Relaxed crystal structures

Mn3FeS4 (P-3m1), relaxed in r2SCAN:
{"group": "P-3m1", "cell": {"a": 3.57, "c": 11.951}, "sites": [["Fe", "1a", 0, 0, 0], ["Mn", "2c", 0, 0, 0.2461], ["Mn", "1b", 0, 0, 0.5], ["S", "2d", "1/3", "2/3", 0.1196], ["S", "2d", "1/3", "2/3", 0.6269]]}

Mn7Fe2S8 (R-3m), relaxed in r2SCAN:
{"group": "R-3m", "cell": {"a": 7.759, "c": 18.657}, "sites": [["Mn", "3b", 0, 0, 0.5], ["Mn", "18h", 0.8256, 0.1744, 0.0447], ["Fe", "6c", 0, 0, 0.1176], ["S", "6c", 0, 0, 0.2394], ["S", "18h", 0.1716, 0.8284, 0.0826]]}

Mn4FeS5 (P4/nmm), relaxed in r2SCAN:
{"group": "P4/nmm", "origin": 2, "cell": {"a": 3.648, "c": 26.111}, "sites": [["Fe", "2a", 0.75, 0.25, 0], ["S", "2c", 0.25, 0.25, 0.0542], ["Mn", "2c", 0.25, 0.25, 0.1566], ["S", "2c", 0.25, 0.25, 0.8455], ["S", "2c", 0.25, 0.25, 0.2537], ["Mn", "2c", 0.25, 0.25, 0.7496], ["Mn", "2c", 0.25, 0.25, 0.352], ["S", "2c", 0.25, 0.25, 0.6486], ["S", "2c", 0.25, 0.25, 0.4507], ["Mn", "2c", 0.25, 0.25, 0.55]]}

Mn4FeS5 (C2/m), relaxed in r2SCAN:
{"group": "C2/m", "cell": {"a": 26.48, "b": 3.689, "c": 7.453, "beta": 97.69}, "sites": [["Mn", "2a", 0, 0, 0], ["Mn", "2c", 0, 0, 0.5], ["Mn", "4i", 0.5944, 0, 0.3002], ["Mn", "4i", 0.5966, 0, 0.7975], ["Mn", "4i", 0.7453, 0, 0.6272], ["Fe", "4i", 0.7503, 0, 0.1116], ["S", "4i", 0.499, 0, 0.2498], ["S", "4i", 0.0938, 0, 0.0478], ["S", "4i", 0.0951, 0, 0.5441], ["S", "4i", 0.6988, 0, 0.3381], ["S", "4i", 0.6943, 0, 0.85]]}

Mn4GaS5 (I4/m), relaxed in r2SCAN:
{"group": "I4/m", "cell": {"a": 8.23, "c": 5.136}, "sites": [["Ga", "2a", 0, 0, 0], ["Mn", "8h", 0.1987, 0.3979, 0], ["S", "2b", 0, 0, 0.5], ["S", "8h", 0.3038, 0.1019, 0]]}

Mn2FeH5 (P4/nmm), relaxed in r2SCAN:
{"group": "P4/nmm", "origin": 2, "cell": {"a": 4.368, "c": 6.127}, "sites": [["Mn", "2a", 0.75, 0.25, 0], ["Mn", "2b", 0.75, 0.25, 0.5], ["Fe", "2c", 0.25, 0.25, 0.2409], ["H", "2c", 0.25, 0.25, 0.4937], ["H", "8j", 0.5016, 0.5016, 0.2207]]}

Mn5Fe2H13 (R3m), relaxed in r2SCAN:
{"group": "R3m", "cell": {"a": 4.371, "c": 26.831}, "sites": [["Mn", "3a", 0, 0, 0], ["Mn", "3a", 0, 0, 0.401], ["Mn", "3a", 0, 0, 0.2684], ["Mn", "3a", 0, 0, 0.8002], ["Mn", "3a", 0, 0, 0.5397], ["Fe", "3a", 0, 0, 0.0928], ["Fe", "3a", 0, 0, 0.9048], ["H", "3a", 0, 0, 0.3338], ["H", "9b", 0.8321, 0.1679, 0.059], ["H", "9b", 0.8333, 0.1667, 0.9402], ["H", "9b", 0.1635, 0.8365, 0.1292], ["H", "9b", 0.1644, 0.8356, 0.8705]]}

Mn5Fe2H13 (R3), relaxed in r2SCAN:
{"group": "R3", "cell": {"a": 4.413, "c": 26.728}, "sites": [["Mn", "3a", 0, 0, 0], ["Mn", "3a", 0, 0, 0.1337], ["Mn", "3a", 0, 0, 0.274], ["Mn", "3a", 0, 0, 0.5319], ["Mn", "3a", 0, 0, 0.7319], ["Fe", "3a", 0, 0, 0.6366], ["Fe", "3a", 0, 0, 0.8247], ["H", "3a", 0, 0, 0.0659], ["H", "9b", 0.0099, 0.5572, 0.5273], ["H", "9b", 0.0117, 0.4476, 0.2687], ["H", "9b", 0.119, 0.3367, 0.4575], ["H", "9b", 0.1183, 0.78, 0.3388]]}

Mn5Fe2H12 (R3), relaxed in r2SCAN:
{"group": "R3", "cell": {"a": 4.416, "c": 26.284}, "sites": [["Mn", "3a", 0, 0, 0.002], ["Mn", "3a", 0, 0, 0.1291], ["Mn", "3a", 0, 0, 0.2654], ["Mn", "3a", 0, 0, 0.5255], ["Mn", "3a", 0, 0, 0.7238], ["Fe", "3a", 0, 0, 0.6292], ["Fe", "3a", 0, 0, 0.8152], ["H", "9b", 0.0044, 0.5647, 0.5186], ["H", "9b", 0.0111, 0.4484, 0.261], ["H", "9b", 0.0936, 0.3432, 0.446], ["H", "9b", 0.1182, 0.7806, 0.3318]]}

Mn5Fe2H13 (P-31c), relaxed in r2SCAN:
{"group": "P-31c", "cell": {"a": 4.443, "c": 17.379}, "sites": [["Mn", "2c", "1/3", "2/3", 0.25], ["Mn", "4e", 0, 0, 0.1489], ["Mn", "4f", "1/3", "2/3", 0.9488], ["Fe", "4f", "1/3", "2/3", 0.1052], ["H", "2a", 0, 0, 0.25], ["H", "12i", 0.543, 0.5503, 0.159], ["H", "12i", 0.1218, 0.7824, 0.0538]]}

Mn5Fe2H13 (P-1), relaxed in r2SCAN:
{"group": "P-1", "cell": {"a": 4.405, "b": 4.383, "c": 9.299, "alpha": 92.27, "beta": 73.53, "gamma": 119.97}, "sites": [["Mn", "1a", 0, 0, 0], ["Mn", "2i", 0.2398, 0.5793, 0.1882], ["Mn", "2i", 0.4053, 0.1924, 0.4009], ["Fe", "2i", 0.8247, 0.8914, 0.2913], ["H", "1e", 0.5, 0.5, 0], ["H", "2i", 0.7485, 0.0924, 0.1798], ["H", "2i", 0.8373, 0.6338, 0.1701], ["H", "2i", 0.2469, 0.1187, 0.2171], ["H", "2i", 0.8848, 0.691, 0.404], ["H", "2i", 0.8382, 0.1637, 0.406], ["H", "2i", 0.4021, 0.656, 0.3687]]}
